Relaxed structures: P63/mmc La(0001) on P63/mmc Er(0001)

12 cells of La(0001) on 13 of Er(0001), with [1-100] along [7-5-20]; the film is strained by −1.0% and −1.0% in the plane and +1.4% along its normal. The learned potential PET-MAD placed the film on the substrate, for up to three pairs of terminations. DFT then relaxed up to 6 Å on each side of the interface, with the rest of the substrate held and the rest of the film rigid, and the same atoms of each slab alone.

The interface (Er65La48), relaxed in r2SCAN+rVV10:
113
Lattice="-3.5685 12.3616 0 -8.9212 -9.2712 0 0 0 38.4" pbc="T T F"
Er -8.921 -5.164 7.633
Er -5.352 -5.164 7.633
Er -10.705 -2.074 7.633
Er -7.136 -2.074 7.633
Er -3.568 -2.074 7.633
Er -8.921 1.017 7.633
Er -5.352 1.017 7.633
Er -1.784 1.017 7.633
Er -10.705 4.107 7.633
Er -7.136 4.107 7.633
Er -3.568 4.107 7.633
Er -5.352 7.197 7.633
Er -3.568 10.288 7.633
Er -8.921 -7.214 10.406
Er -7.136 -4.123 10.406
Er -8.921 -1.033 10.406
Er -5.352 -1.033 10.406
Er -1.784 -1.033 10.406
Er -10.705 2.058 10.406
Er -7.136 2.058 10.406
Er -3.568 2.058 10.406
Er -8.921 5.148 10.406
Er -5.352 5.148 10.406
Er -1.784 5.148 10.406
Er -7.136 8.238 10.406
Er -3.568 8.238 10.406
Er -8.921 -5.151 13.294
Er -5.353 -5.151 13.294
Er -10.705 -2.06 13.294
Er -7.137 -2.06 13.294
Er -3.568 -2.06 13.294
Er -8.921 1.03 13.294
Er -5.353 1.03 13.294
Er -1.784 1.03 13.294
Er -10.705 4.121 13.294
Er -7.137 4.121 13.294
Er -3.568 4.12 13.294
Er -5.353 7.211 13.294
Er -3.568 10.301 13.294
Er -8.928 -1.036 16.047
Er -3.555 2.022 16.048
Er -7.127 2.059 16.037
Er -5.369 5.143 16.021
Er -8.924 5.2 16.046
Er -3.561 8.227 16.023
Er -7.126 8.261 16.028
Er -8.914 -7.198 16.055
Er -7.167 -4.097 16.063
Er -5.34 -1.036 16.052
Er -1.731 -1.038 16.059
Er -10.67 2.086 16.056
Er -1.819 5.125 16.05
Er -3.691 4.041 18.746
Er -5.383 7.176 18.705
Er -8.979 -5.142 18.809
Er -5.37 -4.998 18.773
Er -10.719 -2.179 18.763
Er -3.451 -1.995 18.803
Er -8.89 0.943 18.795
Er -1.697 0.999 18.794
Er -5.387 1.065 18.81
Er -7.259 4.139 18.781
Er -10.692 4.202 18.774
Er -3.431 10.207 18.767
Er -7.081 -2 18.855
La -9.817 2.568 21.685
La -8.833 -7.114 21.845
La -7.835 -3.591 21.825
La -3.485 1.008 21.762
La -2.541 4.796 21.785
La -8.726 6.009 21.79
La -4.546 10.909 21.793
La -4.56 -2.576 21.866
La -10.444 -0.941 21.851
La -7.015 0.175 21.875
La -6.072 3.606 21.869
La -5.204 7.397 21.908
La -5.86 -4.286 24.743
La -8.479 -1.644 24.747
La -4.964 -0.538 24.746
La -11.261 0.956 24.722
La -7.725 2.078 24.735
La -4.012 2.982 24.732
La -3.191 6.643 24.748
La -9.477 -5.151 24.777
La -1.369 0.484 24.82
La -10.348 4.603 24.782
La -6.704 5.623 24.756
La -5.911 9.284 24.781
La -9.011 -7.221 27.804
La -8.119 -3.615 27.804
La -4.551 -2.585 27.804
La -10.796 -1.04 27.804
La -7.227 -0.01 27.804
La -3.659 1.02 27.804
La -9.904 2.565 27.804
La -6.335 3.595 27.804
La -2.767 4.626 27.804
La -9.011 6.171 27.804
La -5.443 7.201 27.804
La -4.551 10.806 27.804
La -7.527 -5.677 30.599
La -10.204 -3.102 30.599
La -6.635 -2.071 30.599
La -3.067 -1.041 30.599
La -9.312 0.504 30.599
La -5.743 1.534 30.599
La -2.175 2.564 30.599
La -11.988 3.079 30.599
La -8.419 4.109 30.599
La -4.851 5.14 30.599
La -7.527 7.715 30.599
La -3.959 8.745 30.599

The strained slab of P63/mmc La(0001) alone (La48), relaxed in r2SCAN+rVV10:
48
Lattice="-3.5685 12.3616 0 -8.9212 -9.2712 0 0 0 22.4" pbc="T T F"
La -6.134 -6.244 6.909
La -8.713 -3.701 6.872
La -5.229 -2.656 6.95
La -1.578 -1.64 6.879
La -7.837 -0.071 6.856
La -4.348 0.973 6.904
La -0.702 1.988 6.856
La -10.588 2.501 6.946
La -6.931 3.515 6.87
La -3.447 4.559 6.948
La -6.058 7.142 6.857
La -2.563 8.181 6.904
La -3.044 -3.159 9.705
La -9.309 -1.607 9.704
La -2.171 0.457 9.705
La -8.398 1.995 9.698
La -1.259 4.054 9.701
La -7.522 5.606 9.706
La -7.533 -7.79 9.768
La -6.629 -4.2 9.785
La -5.746 -0.579 9.765
La -4.846 3.009 9.781
La -3.965 6.634 9.762
La -3.058 10.219 9.783
La -6.098 -6.222 12.836
La -8.774 -3.646 12.836
La -5.206 -2.616 12.836
La -1.637 -1.586 12.836
La -7.882 -0.041 12.836
La -4.314 0.989 12.836
La -0.745 2.019 12.836
La -10.558 2.534 12.836
La -6.99 3.564 12.836
La -3.421 4.595 12.836
La -6.098 7.17 12.836
La -2.529 8.2 12.836
La -8.182 -5.708 15.632
La -4.614 -4.678 15.632
La -7.29 -2.102 15.632
La -3.721 -1.072 15.632
La -0.153 -0.042 15.632
La -9.966 0.473 15.632
La -6.398 1.503 15.632
La -2.829 2.533 15.632
La -9.074 4.078 15.632
La -5.506 5.108 15.632
La -1.937 6.139 15.632
La -4.614 8.714 15.632
